Relaxed point defects in Th2MoO5 (I4/m)

Each is one defect in a periodic cell, named by the atoms that it adds and removes. Nearby atoms may have rearranged, and its site needn't be the most stable one. Unless it was free, the lattice is the bulk crystal's, which may come from another functional.

One O vacancy (Mo8O39Th16), relaxed in r2SCAN:
63
Lattice="-8.8415 0 5.8768 0 8.8415 5.8768 -17.683 17.683 11.7536" pbc="T T T"
O -1.853 0.867 1.621
Mo -4.417 4.423 3.999
O -5.289 2.585 4.527
O -6.26 5.289 4.513
O -3.514 6.253 4.517
Th -7.183 3.431 5.816
Th -5.396 7.152 5.88
Mo -8.83 8.846 6.914
O -6.272 5.319 7.216
O -4.419 8.832 7.332
O -8.81 4.316 7.364
O -7.957 10.68 7.4
O -9.695 6.985 7.469
O -7.007 7.964 7.457
O -10.666 9.717 7.452
Th -7.864 6.103 8.828
Th -11.546 7.867 8.827
Th -6.085 9.819 8.789
Th -9.834 11.592 8.788
Mo -13.276 13.252 9.869
O -7.923 10.745 10.05
O -9.691 7.093 10.225
O -10.653 9.748 10.171
O -13.239 8.833 10.28
O -8.866 13.274 10.284
O -14.147 11.42 10.412
O -11.441 12.381 10.386
O -15.101 14.156 10.397
O -12.382 15.075 10.402
Mo -8.782 8.965 10.748
Th -16.009 12.285 11.734
Th -12.266 10.516 11.752
Th -10.527 14.228 11.751
Th -14.249 16.015 11.757
Mo -17.646 17.776 12.864
O -14.14 11.432 13.106
O -11.439 12.379 13.093
O -15.101 14.138 13.1
O -12.369 15.102 13.113
O -17.696 13.266 13.216
O -13.256 17.687 13.226
O -18.57 15.864 13.378
O -15.858 16.772 13.363
Mo -13.266 13.269 13.628
Th -16.721 14.948 14.685
Th -20.422 16.695 14.697
Th -14.92 18.615 14.705
Th -18.722 20.426 14.708
O -16.802 19.543 15.944
O -18.572 15.858 16.077
O -15.841 16.791 16.059
O -19.537 18.569 16.075
O -22.107 17.677 16.16
O -17.703 22.134 16.173
O -20.279 21.223 16.295
Mo -17.682 17.697 16.542
Th -21.148 19.357 17.636
Th -19.357 23.108 17.645
O -23.115 20.264 19.007
O -20.303 21.207 18.984
O -21.228 23.919 18.988
Mo -22.144 22.089 19.499
O -24.693 25.657 21.93
